Relaxed structures from a DFT study of an adlayer of atomic Cl on Mo(321)

They can include metastable forms and reference structures, such as a clean host or a free molecule. Learned potentials proposed many of the starting structures, and made any amorphous part.

A slab (ClMo66), relaxed in rev-vdW-DF2 with the first 30 atoms held:
67
Lattice="9.9571 0 0 -1.9914 11.1768 0 0 0 25" pbc="T T F"
Mo 0 0 6
Mo 7.966 1.863 6
Mo 5.974 3.726 6
Mo 3.983 5.588 6
Mo 1.991 7.451 6
Mo 0 9.314 6
Mo 2.987 0.532 6.841
Mo 0.996 2.395 6.841
Mo 8.961 4.258 6.841
Mo 6.97 6.121 6.841
Mo 4.978 7.983 6.841
Mo 2.987 9.846 6.841
Mo 5.974 1.065 7.683
Mo 3.983 2.927 7.683
Mo 1.991 4.79 7.683
Mo 0 6.653 7.683
Mo 7.966 8.516 7.683
Mo 5.974 10.379 7.683
Mo 8.961 1.597 8.525
Mo 6.97 3.46 8.525
Mo 4.978 5.322 8.525
Mo 2.987 7.185 8.525
Mo 0.996 9.048 8.525
Mo -0.996 10.911 8.525
Mo 3.983 0.266 9.366
Mo 1.991 2.129 9.366
Mo 0 3.992 9.366
Mo 7.966 5.854 9.366
Mo 5.974 7.717 9.366
Mo 3.983 9.58 9.366
Mo 6.986 0.789 10.223
Mo 4.997 2.652 10.217
Mo 3.007 4.525 10.212
Mo 1.018 6.383 10.217
Mo -0.973 8.245 10.217
Mo 6.994 10.107 10.219
Mo 0.034 1.303 11.066
Mo 8.006 3.164 11.069
Mo 6.013 5.027 11.067
Mo 4.022 6.894 11.069
Mo 2.036 8.759 11.071
Mo 0.042 10.623 11.072
Mo 2.994 1.867 11.861
Mo 1.032 3.711 11.9
Mo -0.96 5.568 11.901
Mo 7.006 7.431 11.906
Mo 5.016 9.297 11.903
Mo 3.011 11.173 11.925
Mo 7.977 0.506 12.786
Mo 5.973 2.373 12.768
Mo 4.005 4.222 12.769
Mo 2.01 6.101 12.773
Mo 0.025 7.968 12.766
Mo 7.987 9.829 12.776
Mo 0.991 1.098 13.467
Mo 8.927 2.959 13.476
Mo 6.938 4.801 13.472
Mo 4.949 6.675 13.477
Mo 2.966 8.546 13.479
Mo 0.976 10.424 13.458
Mo 2.008 3.412 14.23
Mo -0.031 5.301 14.218
Mo 7.953 7.15 14.218
Mo 5.956 9.021 14.235
Mo 3.958 1.627 14.313
Mo 3.998 10.845 14.284
Cl 5.131 0.793 16.302

A slab (ClMo66), relaxed in rev-vdW-DF2 with the first 30 atoms held:
67
Lattice="9.9571 0 0 -1.9914 11.1768 0 0 0 25" pbc="T T F"
Mo 0 0 6
Mo 7.966 1.863 6
Mo 5.974 3.726 6
Mo 3.983 5.588 6
Mo 1.991 7.451 6
Mo 0 9.314 6
Mo 2.987 0.532 6.841
Mo 0.996 2.395 6.841
Mo 8.961 4.258 6.841
Mo 6.97 6.121 6.841
Mo 4.978 7.983 6.841
Mo 2.987 9.846 6.841
Mo 5.974 1.065 7.683
Mo 3.983 2.927 7.683
Mo 1.991 4.79 7.683
Mo 0 6.653 7.683
Mo 7.966 8.516 7.683
Mo 5.974 10.379 7.683
Mo 8.961 1.597 8.525
Mo 6.97 3.46 8.525
Mo 4.978 5.322 8.525
Mo 2.987 7.185 8.525
Mo 0.996 9.048 8.525
Mo -0.996 10.911 8.525
Mo 3.983 0.266 9.366
Mo 1.991 2.129 9.366
Mo 0 3.992 9.366
Mo 7.966 5.854 9.366
Mo 5.974 7.717 9.366
Mo 3.983 9.58 9.366
Mo 6.992 0.794 10.217
Mo 5.003 2.655 10.219
Mo 3.003 4.514 10.222
Mo 1.014 6.378 10.217
Mo -0.975 8.251 10.212
Mo 6.992 10.108 10.217
Mo 0.045 1.308 11.072
Mo 8.008 3.172 11.072
Mo 6.008 5.029 11.067
Mo 4.022 6.89 11.069
Mo 2.03 8.753 11.067
Mo 0.039 10.619 11.069
Mo 3.024 1.846 11.904
Mo 1.02 3.722 11.927
Mo -0.989 5.592 11.861
Mo 7.006 7.437 11.901
Mo 5.014 9.294 11.902
Mo 3.024 11.156 11.906
Mo 7.991 0.518 12.766
Mo 5.995 2.378 12.776
Mo 3.993 4.232 12.786
Mo 1.991 6.1 12.767
Mo 0.022 7.948 12.769
Mo 7.984 9.827 12.773
Mo 0.974 1.095 13.48
Mo 8.941 2.973 13.459
Mo 6.965 4.823 13.467
Mo 4.944 6.685 13.476
Mo 2.955 8.526 13.473
Mo 0.966 10.4 13.478
Mo 3.965 1.569 14.235
Mo 7.982 7.138 14.23
Mo 5.943 9.027 14.218
Mo 3.969 10.876 14.218
Mo 2.007 3.395 14.285
Mo -0.024 5.354 14.313
Cl 1.154 4.529 16.301

A slab (ClMo66), relaxed in rev-vdW-DF2 with the first 30 atoms held:
67
Lattice="9.9571 0 0 -1.9914 11.1768 0 0 0 25" pbc="T T F"
Mo 0 0 6
Mo 7.966 1.863 6
Mo 5.974 3.726 6
Mo 3.983 5.588 6
Mo 1.991 7.451 6
Mo 0 9.314 6
Mo 2.987 0.532 6.841
Mo 0.996 2.395 6.841
Mo 8.961 4.258 6.841
Mo 6.97 6.121 6.841
Mo 4.978 7.983 6.841
Mo 2.987 9.846 6.841
Mo 5.974 1.065 7.683
Mo 3.983 2.927 7.683
Mo 1.991 4.79 7.683
Mo 0 6.653 7.683
Mo 7.966 8.516 7.683
Mo 5.974 10.379 7.683
Mo 8.961 1.597 8.525
Mo 6.97 3.46 8.525
Mo 4.978 5.322 8.525
Mo 2.987 7.185 8.525
Mo 0.996 9.048 8.525
Mo -0.996 10.911 8.525
Mo 3.983 0.266 9.366
Mo 1.991 2.129 9.366
Mo 0 3.992 9.366
Mo 7.966 5.854 9.366
Mo 5.974 7.717 9.366
Mo 3.983 9.58 9.366
Mo 6.992 0.793 10.224
Mo 4.999 2.652 10.216
Mo 3.012 4.513 10.22
Mo 1.019 6.374 10.216
Mo -0.971 8.241 10.214
Mo 6.992 10.103 10.213
Mo 0.039 1.303 11.083
Mo 7.995 3.175 11.053
Mo 6.02 5.025 11.073
Mo 4.023 6.894 11.068
Mo 2.031 8.753 11.067
Mo 0.035 10.63 11.071
Mo 3.02 1.85 11.922
Mo 1.03 3.696 11.907
Mo -0.954 5.568 11.91
Mo 7.011 7.428 11.902
Mo 5.018 9.289 11.902
Mo 3.02 11.15 11.9
Mo 7.981 0.518 12.748
Mo 5.998 2.379 12.775
Mo 4.035 4.266 12.773
Mo 2.027 6.089 12.776
Mo 0.04 7.97 12.766
Mo 7.995 9.837 12.772
Mo 0.986 1.015 13.535
Mo 8.921 2.968 13.494
Mo 6.963 4.806 13.49
Mo 4.952 6.686 13.486
Mo 2.965 8.523 13.483
Mo 0.976 10.41 13.485
Mo 3.998 1.584 14.225
Mo 1.964 3.438 14.21
Mo -0.03 5.395 14.238
Mo 7.944 7.169 14.225
Mo 5.955 9.023 14.223
Mo 3.967 10.876 14.212
Cl 0.218 2.158 15.659

A slab (Cl4Mo66), relaxed in rev-vdW-DF2 with the first 30 atoms held:
70
Lattice="9.9571 0 0 -1.9914 11.1768 0 0 0 25" pbc="T T F"
Mo 0 0 6
Mo 7.966 1.863 6
Mo 5.974 3.726 6
Mo 3.983 5.588 6
Mo 1.991 7.451 6
Mo 0 9.314 6
Mo 2.987 0.532 6.841
Mo 0.996 2.395 6.841
Mo 8.961 4.258 6.841
Mo 6.97 6.121 6.841
Mo 4.978 7.983 6.841
Mo 2.987 9.846 6.841
Mo 5.974 1.065 7.683
Mo 3.983 2.927 7.683
Mo 1.991 4.79 7.683
Mo 0 6.653 7.683
Mo 7.966 8.516 7.683
Mo 5.974 10.379 7.683
Mo 8.961 1.597 8.525
Mo 6.97 3.46 8.525
Mo 4.978 5.322 8.525
Mo 2.987 7.185 8.525
Mo 0.996 9.048 8.525
Mo -0.996 10.911 8.525
Mo 3.983 0.266 9.366
Mo 1.991 2.129 9.366
Mo 0 3.992 9.366
Mo 7.966 5.854 9.366
Mo 5.974 7.717 9.366
Mo 3.983 9.58 9.366
Mo 6.992 0.805 10.212
Mo 4.995 2.664 10.214
Mo 3.003 4.535 10.215
Mo 1.012 6.395 10.224
Mo -0.976 8.249 10.222
Mo 6.993 10.111 10.226
Mo 0.04 1.308 11.061
Mo 8.008 3.172 11.059
Mo 6.009 5.037 11.058
Mo 4.026 6.906 11.07
Mo 2.028 8.763 11.086
Mo 0.048 10.617 11.075
Mo 2.994 1.88 11.839
Mo 4.997 9.323 11.846
Mo 1.011 3.725 11.91
Mo -0.989 5.595 11.856
Mo 6.994 7.455 11.924
Mo 3.012 11.171 11.924
Mo 5.966 2.364 12.745
Mo 7.975 0.49 12.776
Mo 3.992 4.209 12.773
Mo 1.988 6.05 12.753
Mo -0.006 7.915 12.803
Mo 7.95 9.828 12.751
Mo 1.008 1.101 13.457
Mo 8.935 2.988 13.451
Mo 6.97 4.814 13.452
Mo 4.949 6.704 13.453
Mo 3.006 8.495 13.494
Mo 0.982 10.53 13.497
Mo 3.971 1.63 14.341
Mo 2.047 3.365 14.296
Mo -0.054 5.295 14.336
Mo 7.976 7.047 14.311
Mo 5.95 9.091 14.326
Mo 4.074 10.836 14.287
Cl 1.074 8.684 15.133
Cl 5.214 0.83 16.288
Cl 1.205 4.536 16.295
Cl 7.195 8.288 16.284

A slab (Cl4Mo66), relaxed in rev-vdW-DF2 with the first 30 atoms held:
70
Lattice="9.9571 0 0 -1.9914 11.1768 0 0 0 25" pbc="T T F"
Mo 0 0 6
Mo 7.966 1.863 6
Mo 5.974 3.726 6
Mo 3.983 5.588 6
Mo 1.991 7.451 6
Mo 0 9.314 6
Mo 2.987 0.532 6.841
Mo 0.996 2.395 6.841
Mo 8.961 4.258 6.841
Mo 6.97 6.121 6.841
Mo 4.978 7.983 6.841
Mo 2.987 9.846 6.841
Mo 5.974 1.065 7.683
Mo 3.983 2.927 7.683
Mo 1.991 4.79 7.683
Mo 0 6.653 7.683
Mo 7.966 8.516 7.683
Mo 5.974 10.379 7.683
Mo 8.961 1.597 8.525
Mo 6.97 3.46 8.525
Mo 4.978 5.322 8.525
Mo 2.987 7.185 8.525
Mo 0.996 9.048 8.525
Mo -0.996 10.911 8.525
Mo 3.983 0.266 9.366
Mo 1.991 2.129 9.366
Mo 0 3.992 9.366
Mo 7.966 5.854 9.366
Mo 5.974 7.717 9.366
Mo 3.983 9.58 9.366
Mo 6.99 0.796 10.22
Mo 5.001 2.666 10.226
Mo 3.014 4.527 10.209
Mo 1.008 6.395 10.212
Mo -0.976 8.257 10.213
Mo 6.978 10.127 10.227
Mo 0.039 1.313 11.086
Mo 8.009 3.163 11.078
Mo 6.023 5.031 11.064
Mo 4.02 6.896 11.054
Mo 2.032 8.766 11.062
Mo 0.037 10.632 11.061
Mo 6.973 7.452 11.848
Mo 4.993 0.009 11.86
Mo 3.016 1.874 11.915
Mo 1.012 3.725 11.864
Mo -0.977 5.605 11.903
Mo 4.995 9.327 11.928
Mo 2.005 6.078 12.748
Mo 7.951 0.491 12.824
Mo 5.977 2.348 12.774
Mo 3.973 4.237 12.771
Mo -0.008 7.962 12.761
Mo 7.976 9.753 12.759
Mo 4.981 6.689 13.446
Mo 2.95 8.553 13.445
Mo 0.984 10.419 13.45
Mo 0.991 1.051 13.471
Mo 8.986 3.065 13.501
Mo 6.949 4.836 13.458
Mo 4.03 1.511 14.302
Mo 2.006 3.521 14.314
Mo 0.078 5.269 14.292
Mo 7.932 7.194 14.332
Mo 6.004 8.912 14.3
Mo 3.887 10.887 14.347
Cl 9.049 1.245 15.138
Cl 3.187 2.676 16.298
Cl -0.804 6.4 16.3
Cl 5.01 9.939 16.316

A slab (Cl4Mo66), relaxed in rev-vdW-DF2 with the first 30 atoms held:
70
Lattice="9.9571 0 0 -1.9914 11.1768 0 0 0 25" pbc="T T F"
Mo 0 0 6
Mo 7.966 1.863 6
Mo 5.974 3.726 6
Mo 3.983 5.588 6
Mo 1.991 7.451 6
Mo 0 9.314 6
Mo 2.987 0.532 6.841
Mo 0.996 2.395 6.841
Mo 8.961 4.258 6.841
Mo 6.97 6.121 6.841
Mo 4.978 7.983 6.841
Mo 2.987 9.846 6.841
Mo 5.974 1.065 7.683
Mo 3.983 2.927 7.683
Mo 1.991 4.79 7.683
Mo 0 6.653 7.683
Mo 7.966 8.516 7.683
Mo 5.974 10.379 7.683
Mo 8.961 1.597 8.525
Mo 6.97 3.46 8.525
Mo 4.978 5.322 8.525
Mo 2.987 7.185 8.525
Mo 0.996 9.048 8.525
Mo -0.996 10.911 8.525
Mo 3.983 0.266 9.366
Mo 1.991 2.129 9.366
Mo 0 3.992 9.366
Mo 7.966 5.854 9.366
Mo 5.974 7.717 9.366
Mo 3.983 9.58 9.366
Mo 6.985 0.805 10.215
Mo 5.003 2.66 10.227
Mo 3.006 4.527 10.219
Mo 1.02 6.387 10.217
Mo -0.978 8.254 10.212
Mo 6.988 10.114 10.222
Mo 0.027 1.319 11.043
Mo 8.014 3.169 11.068
Mo 6.016 5.037 11.064
Mo 4.027 6.898 11.067
Mo 2.027 8.773 11.068
Mo 0.042 10.625 11.076
Mo 4.977 9.32 11.847
Mo 4.989 0.015 11.94
Mo 2.994 1.861 11.87
Mo 1.018 3.727 11.921
Mo -0.983 5.594 11.851
Mo 6.99 7.456 11.915
Mo 7.94 9.827 12.73
Mo 7.966 0.49 12.767
Mo 5.982 2.397 12.775
Mo 3.999 4.214 12.773
Mo 1.994 6.096 12.76
Mo 0.008 7.945 12.77
Mo 0.995 1.125 13.472
Mo 8.961 2.975 13.458
Mo 6.985 4.833 13.451
Mo 4.968 6.708 13.453
Mo 2.996 8.555 13.459
Mo 0.984 10.357 13.503
Mo 3.928 1.639 14.318
Mo 2.056 3.434 14.306
Mo -0.028 5.357 14.33
Mo 8.03 7.098 14.295
Mo 5.949 9.072 14.321
Mo 4.074 10.836 14.3
Cl 2.002 0.122 15.609
Cl 5.382 0.928 16.244
Cl 1.185 4.561 16.31
Cl 7.21 8.307 16.277

A slab (Cl4Mo66), relaxed in rev-vdW-DF2 with the first 30 atoms held:
70
Lattice="9.9571 0 0 -1.9914 11.1768 0 0 0 25" pbc="T T F"
Mo 0 0 6
Mo 7.966 1.863 6
Mo 5.974 3.726 6
Mo 3.983 5.588 6
Mo 1.991 7.451 6
Mo 0 9.314 6
Mo 2.987 0.532 6.841
Mo 0.996 2.395 6.841
Mo 8.961 4.258 6.841
Mo 6.97 6.121 6.841
Mo 4.978 7.983 6.841
Mo 2.987 9.846 6.841
Mo 5.974 1.065 7.683
Mo 3.983 2.927 7.683
Mo 1.991 4.79 7.683
Mo 0 6.653 7.683
Mo 7.966 8.516 7.683
Mo 5.974 10.379 7.683
Mo 8.961 1.597 8.525
Mo 6.97 3.46 8.525
Mo 4.978 5.322 8.525
Mo 2.987 7.185 8.525
Mo 0.996 9.048 8.525
Mo -0.996 10.911 8.525
Mo 3.983 0.266 9.366
Mo 1.991 2.129 9.366
Mo 0 3.992 9.366
Mo 7.966 5.854 9.366
Mo 5.974 7.717 9.366
Mo 3.983 9.58 9.366
Mo 6.992 0.799 10.229
Mo 4.999 2.661 10.223
Mo 3.011 4.524 10.216
Mo 1.013 6.394 10.215
Mo -0.973 8.253 10.219
Mo 6.986 10.119 10.219
Mo 0.029 10.619 11.043
Mo 0.045 1.309 11.072
Mo 8.005 3.17 11.066
Mo 6.019 5.031 11.068
Mo 4.023 6.904 11.06
Mo 2.036 8.766 11.071
Mo 1.004 3.739 11.842
Mo 6.979 7.455 11.848
Mo 4.981 0.009 11.878
Mo 3 1.861 11.927
Mo -0.978 5.596 11.912
Mo 5.001 9.327 11.92
Mo 7.976 0.511 12.77
Mo 5.966 2.339 12.801
Mo 3.986 4.228 12.754
Mo 1.998 6.079 12.765
Mo 0 7.973 12.76
Mo 7.971 9.806 12.767
Mo 0.979 1.134 13.45
Mo 4.995 6.679 13.45
Mo 2.992 8.517 13.449
Mo 8.967 2.971 13.458
Mo 6.953 4.835 13.452
Mo 1.008 10.395 13.48
Mo 3.986 1.591 14.32
Mo 1.954 3.505 14.332
Mo 0.049 5.239 14.29
Mo 7.955 7.216 14.319
Mo 6.042 8.968 14.292
Mo 3.946 10.88 14.325
Cl 1.861 10.787 15.895
Cl 3.232 2.959 16.291
Cl -0.796 6.41 16.289
Cl 5.326 10.133 16.28

A slab (Cl6Mo66), relaxed in rev-vdW-DF2 with the first 30 atoms held:
72
Lattice="9.9571 0 0 -1.9914 11.1768 0 0 0 25" pbc="T T F"
Mo 0 0 6
Mo 7.966 1.863 6
Mo 5.974 3.726 6
Mo 3.983 5.588 6
Mo 1.991 7.451 6
Mo 0 9.314 6
Mo 2.987 0.532 6.841
Mo 0.996 2.395 6.841
Mo 8.961 4.258 6.841
Mo 6.97 6.121 6.841
Mo 4.978 7.983 6.841
Mo 2.987 9.846 6.841
Mo 5.974 1.065 7.683
Mo 3.983 2.927 7.683
Mo 1.991 4.79 7.683
Mo 0 6.653 7.683
Mo 7.966 8.516 7.683
Mo 5.974 10.379 7.683
Mo 8.961 1.597 8.525
Mo 6.97 3.46 8.525
Mo 4.978 5.322 8.525
Mo 2.987 7.185 8.525
Mo 0.996 9.048 8.525
Mo -0.996 10.911 8.525
Mo 3.983 0.266 9.366
Mo 1.991 2.129 9.366
Mo 0 3.992 9.366
Mo 7.966 5.854 9.366
Mo 5.974 7.717 9.366
Mo 3.983 9.58 9.366
Mo 6.993 0.799 10.229
Mo 4.994 2.664 10.207
Mo 3.01 4.525 10.229
Mo 1.012 6.39 10.207
Mo -0.973 8.25 10.229
Mo 6.986 10.115 10.207
Mo 7.993 3.196 11.041
Mo 4.011 6.921 11.041
Mo 0.028 10.647 11.041
Mo 0.045 1.309 11.071
Mo 6.019 5.034 11.071
Mo 2.036 8.76 11.071
Mo 3.005 1.866 11.932
Mo 1 3.718 11.863
Mo -0.977 5.592 11.932
Mo 6.974 7.444 11.863
Mo 4.997 9.317 11.932
Mo 2.991 11.169 11.863
Mo 7.968 0.536 12.735
Mo 3.985 4.262 12.735
Mo 0.002 7.988 12.735
Mo 5.99 2.365 12.763
Mo 2.007 6.09 12.763
Mo 7.981 9.816 12.763
Mo 1.022 1.029 13.508
Mo 8.961 2.998 13.489
Mo 6.996 4.755 13.508
Mo 4.978 6.723 13.489
Mo 3.014 8.48 13.508
Mo 0.995 10.449 13.489
Mo 4.088 1.605 14.305
Mo 1.933 3.504 14.3
Mo 0.105 5.331 14.305
Mo 7.907 7.23 14.3
Mo 6.079 9.057 14.305
Mo 3.924 10.955 14.3
Cl 0.069 2.014 15.607
Cl 6.043 5.739 15.607
Cl 2.06 9.465 15.607
Cl 3.446 2.9 16.235
Cl -0.536 6.626 16.234
Cl 5.438 10.351 16.234

A slab (Cl6Mo66), relaxed in rev-vdW-DF2 with the first 30 atoms held:
72
Lattice="9.9571 0 0 -1.9914 11.1768 0 0 0 25" pbc="T T F"
Mo 0 0 6
Mo 7.966 1.863 6
Mo 5.974 3.726 6
Mo 3.983 5.588 6
Mo 1.991 7.451 6
Mo 0 9.314 6
Mo 2.987 0.532 6.841
Mo 0.996 2.395 6.841
Mo 8.961 4.258 6.841
Mo 6.97 6.121 6.841
Mo 4.978 7.983 6.841
Mo 2.987 9.846 6.841
Mo 5.974 1.065 7.683
Mo 3.983 2.927 7.683
Mo 1.991 4.79 7.683
Mo 0 6.653 7.683
Mo 7.966 8.516 7.683
Mo 5.974 10.379 7.683
Mo 8.961 1.597 8.525
Mo 6.97 3.46 8.525
Mo 4.978 5.322 8.525
Mo 2.987 7.185 8.525
Mo 0.996 9.048 8.525
Mo -0.996 10.911 8.525
Mo 3.983 0.266 9.366
Mo 1.991 2.129 9.366
Mo 0 3.992 9.366
Mo 7.966 5.854 9.366
Mo 5.974 7.717 9.366
Mo 3.983 9.58 9.366
Mo 6.992 0.803 10.213
Mo 4.993 2.67 10.222
Mo 3.01 4.529 10.213
Mo 1.01 6.395 10.222
Mo -0.973 8.255 10.213
Mo 6.984 10.121 10.222
Mo 0.035 1.313 11.075
Mo 8.01 3.174 11.068
Mo 6.009 5.039 11.076
Mo 4.027 6.9 11.068
Mo 2.026 8.765 11.075
Mo 0.044 10.625 11.068
Mo 3.007 1.876 11.832
Mo -0.975 5.601 11.832
Mo 4.999 9.327 11.832
Mo 1.023 3.709 11.916
Mo 6.997 7.434 11.916
Mo 3.015 11.16 11.916
Mo 5.96 2.323 12.721
Mo 1.978 6.049 12.72
Mo 7.952 9.774 12.721
Mo 7.971 0.465 12.802
Mo 3.987 4.191 12.802
Mo 0.006 7.916 12.801
Mo 1.012 1.038 13.498
Mo 8.937 3.082 13.497
Mo 6.986 4.764 13.499
Mo 4.955 6.808 13.498
Mo 3.003 8.49 13.498
Mo 0.971 10.533 13.498
Mo 3.957 1.595 14.342
Mo 2.043 3.345 14.289
Mo -0.025 5.321 14.341
Mo 8.018 7.071 14.289
Mo 5.949 9.045 14.342
Mo 4.034 10.796 14.289
Cl 9.05 1.25 15.155
Cl 5.066 4.977 15.156
Cl 1.084 8.702 15.155
Cl 5.209 0.82 16.291
Cl 1.222 4.546 16.292
Cl 7.204 8.275 16.29

A slab (Cl6Mo66), relaxed in rev-vdW-DF2 with the first 30 atoms held:
72
Lattice="9.9571 0 0 -1.9914 11.1768 0 0 0 25" pbc="T T F"
Mo 0 0 6
Mo 7.966 1.863 6
Mo 5.974 3.726 6
Mo 3.983 5.588 6
Mo 1.991 7.451 6
Mo 0 9.314 6
Mo 2.987 0.532 6.841
Mo 0.996 2.395 6.841
Mo 8.961 4.258 6.841
Mo 6.97 6.121 6.841
Mo 4.978 7.983 6.841
Mo 2.987 9.846 6.841
Mo 5.974 1.065 7.683
Mo 3.983 2.927 7.683
Mo 1.991 4.79 7.683
Mo 0 6.653 7.683
Mo 7.966 8.516 7.683
Mo 5.974 10.379 7.683
Mo 8.961 1.597 8.525
Mo 6.97 3.46 8.525
Mo 4.978 5.322 8.525
Mo 2.987 7.185 8.525
Mo 0.996 9.048 8.525
Mo -0.996 10.911 8.525
Mo 3.983 0.266 9.366
Mo 1.991 2.129 9.366
Mo 0 3.992 9.366
Mo 7.966 5.854 9.366
Mo 5.974 7.717 9.366
Mo 3.983 9.58 9.366
Mo 6.985 0.803 10.21
Mo 5.005 2.66 10.224
Mo 3.005 4.526 10.21
Mo 1.017 6.387 10.229
Mo -0.976 8.251 10.213
Mo 6.995 10.113 10.227
Mo 0.032 1.328 11.035
Mo 6.004 5.044 11.04
Mo 2.015 8.778 11.044
Mo 8.013 3.177 11.066
Mo 4.024 6.899 11.075
Mo 0.048 10.62 11.074
Mo 4.998 0.005 11.928
Mo 3.004 1.853 11.863
Mo 1.025 3.726 11.915
Mo -0.995 5.593 11.867
Mo 6.98 7.451 11.932
Mo 4.982 9.313 11.854
Mo 2.001 6.099 12.727
Mo 7.969 9.843 12.729
Mo 7.985 0.499 12.758
Mo 6.005 2.408 12.762
Mo 4.003 4.221 12.763
Mo -0.004 7.939 12.785
Mo 1.007 1.122 13.478
Mo 9.001 2.928 13.455
Mo 6.985 4.82 13.498
Mo 4.983 6.642 13.491
Mo 2.986 8.584 13.493
Mo 1.02 10.344 13.51
Mo 3.952 1.643 14.301
Mo 2.064 3.455 14.299
Mo -0.04 5.299 14.32
Mo 8.007 7.206 14.304
Mo 5.911 9.091 14.307
Mo 4.08 10.916 14.299
Cl 2.058 0.16 15.602
Cl 4.045 7.594 15.614
Cl 7.864 5.228 15.9
Cl 7.427 8.672 16.201
Cl 5.416 0.996 16.251
Cl 1.404 4.661 16.273

A slab (Cl8Mo66), relaxed in rev-vdW-DF2 with the first 30 atoms held:
74
Lattice="9.9571 0 0 -1.9914 11.1768 0 0 0 25" pbc="T T F"
Mo 0 0 6
Mo 7.966 1.863 6
Mo 5.974 3.726 6
Mo 3.983 5.588 6
Mo 1.991 7.451 6
Mo 0 9.314 6
Mo 2.987 0.532 6.841
Mo 0.996 2.395 6.841
Mo 8.961 4.258 6.841
Mo 6.97 6.121 6.841
Mo 4.978 7.983 6.841
Mo 2.987 9.846 6.841
Mo 5.974 1.065 7.683
Mo 3.983 2.927 7.683
Mo 1.991 4.79 7.683
Mo 0 6.653 7.683
Mo 7.966 8.516 7.683
Mo 5.974 10.379 7.683
Mo 8.961 1.597 8.525
Mo 6.97 3.46 8.525
Mo 4.978 5.322 8.525
Mo 2.987 7.185 8.525
Mo 0.996 9.048 8.525
Mo -0.996 10.911 8.525
Mo 3.983 0.266 9.366
Mo 1.991 2.129 9.366
Mo 0 3.992 9.366
Mo 7.966 5.854 9.366
Mo 5.974 7.717 9.366
Mo 3.983 9.58 9.366
Mo 6.995 0.801 10.211
Mo 4.997 2.669 10.213
Mo 3.009 4.533 10.201
Mo 1.006 6.396 10.225
Mo -0.976 8.262 10.216
Mo 6.989 10.132 10.229
Mo 0.033 1.307 11.086
Mo 8.012 3.167 11.062
Mo 6.018 5.041 11.065
Mo 4.031 6.894 11.057
Mo 2.032 8.759 11.074
Mo 0.034 10.614 11.078
Mo 3.006 1.869 11.797
Mo 1.01 3.717 11.908
Mo -0.976 5.607 11.864
Mo 6.984 7.456 11.878
Mo 5.01 9.336 11.88
Mo 2.995 11.172 11.898
Mo 5.966 2.322 12.71
Mo 2 6.033 12.716
Mo 7.935 0.479 12.83
Mo 3.989 4.19 12.778
Mo 0.032 7.878 12.809
Mo 8.009 9.751 12.787
Mo 1.018 1.064 13.496
Mo 8.936 3.095 13.508
Mo 6.982 4.745 13.471
Mo 4.979 6.78 13.504
Mo 2.991 8.48 13.464
Mo 1.01 10.534 13.49
Mo 3.96 1.602 14.312
Mo 2.053 3.342 14.252
Mo 7.998 7.138 14.297
Mo 5.828 8.996 14.306
Mo -0.054 5.289 14.426
Mo 3.961 10.883 14.39
Cl 9.021 1.283 15.14
Cl 5.08 4.944 15.136
Cl 1.137 8.676 15.118
Cl 7.956 9.343 15.485
Cl 5.202 1.259 16.298
Cl 1.502 4.509 16.253
Cl 8.685 6.136 16.413
Cl 4.733 9.593 16.39

A slab (Cl8Mo66), relaxed in rev-vdW-DF2 with the first 30 atoms held:
74
Lattice="9.9571 0 0 -1.9914 11.1768 0 0 0 25" pbc="T T F"
Mo 0 0 6
Mo 7.966 1.863 6
Mo 5.974 3.726 6
Mo 3.983 5.588 6
Mo 1.991 7.451 6
Mo 0 9.314 6
Mo 2.987 0.532 6.841
Mo 0.996 2.395 6.841
Mo 8.961 4.258 6.841
Mo 6.97 6.121 6.841
Mo 4.978 7.983 6.841
Mo 2.987 9.846 6.841
Mo 5.974 1.065 7.683
Mo 3.983 2.927 7.683
Mo 1.991 4.79 7.683
Mo 0 6.653 7.683
Mo 7.966 8.516 7.683
Mo 5.974 10.379 7.683
Mo 8.961 1.597 8.525
Mo 6.97 3.46 8.525
Mo 4.978 5.322 8.525
Mo 2.987 7.185 8.525
Mo 0.996 9.048 8.525
Mo -0.996 10.911 8.525
Mo 3.983 0.266 9.366
Mo 1.991 2.129 9.366
Mo 0 3.992 9.366
Mo 7.966 5.854 9.366
Mo 5.974 7.717 9.366
Mo 3.983 9.58 9.366
Mo 6.997 0.808 10.2
Mo 4.992 2.685 10.222
Mo 3.009 4.519 10.204
Mo 1.009 6.396 10.229
Mo -0.977 8.25 10.206
Mo 6.982 10.122 10.227
Mo 0.048 1.321 11.077
Mo 8.005 3.175 11.068
Mo 6.009 5.038 11.083
Mo 4.029 6.895 11.067
Mo 2.026 8.76 11.06
Mo 0.038 10.616 11.056
Mo -0.985 5.593 11.847
Mo 3 11.163 11.827
Mo 3.025 1.871 11.89
Mo 1.026 3.715 11.893
Mo 6.984 7.437 11.923
Mo 4.995 9.348 11.861
Mo 6.006 2.311 12.72
Mo 2.006 6.045 12.7
Mo 7.968 9.771 12.708
Mo 7.962 0.468 12.81
Mo 3.96 4.212 12.827
Mo -0.012 7.904 12.816
Mo 1.004 1.029 13.482
Mo 8.989 3.032 13.481
Mo 4.962 6.838 13.509
Mo 2.986 8.495 13.467
Mo 0.989 10.497 13.479
Mo 6.978 4.745 13.559
Mo 4.044 1.488 14.27
Mo -0.024 5.242 14.312
Mo 7.954 7.18 14.302
Mo 3.929 10.9 14.293
Mo 2.003 3.445 14.374
Mo 5.955 9.04 14.406
Cl 4.926 4.992 15.089
Cl 1.076 8.669 15.127
Cl 9.079 1.232 15.16
Cl 8.092 5.353 16.031
Cl 1.497 5.039 16.199
Cl 7.62 8.678 16.189
Cl 3.152 2.268 16.335
Cl 4.68 10.041 16.384
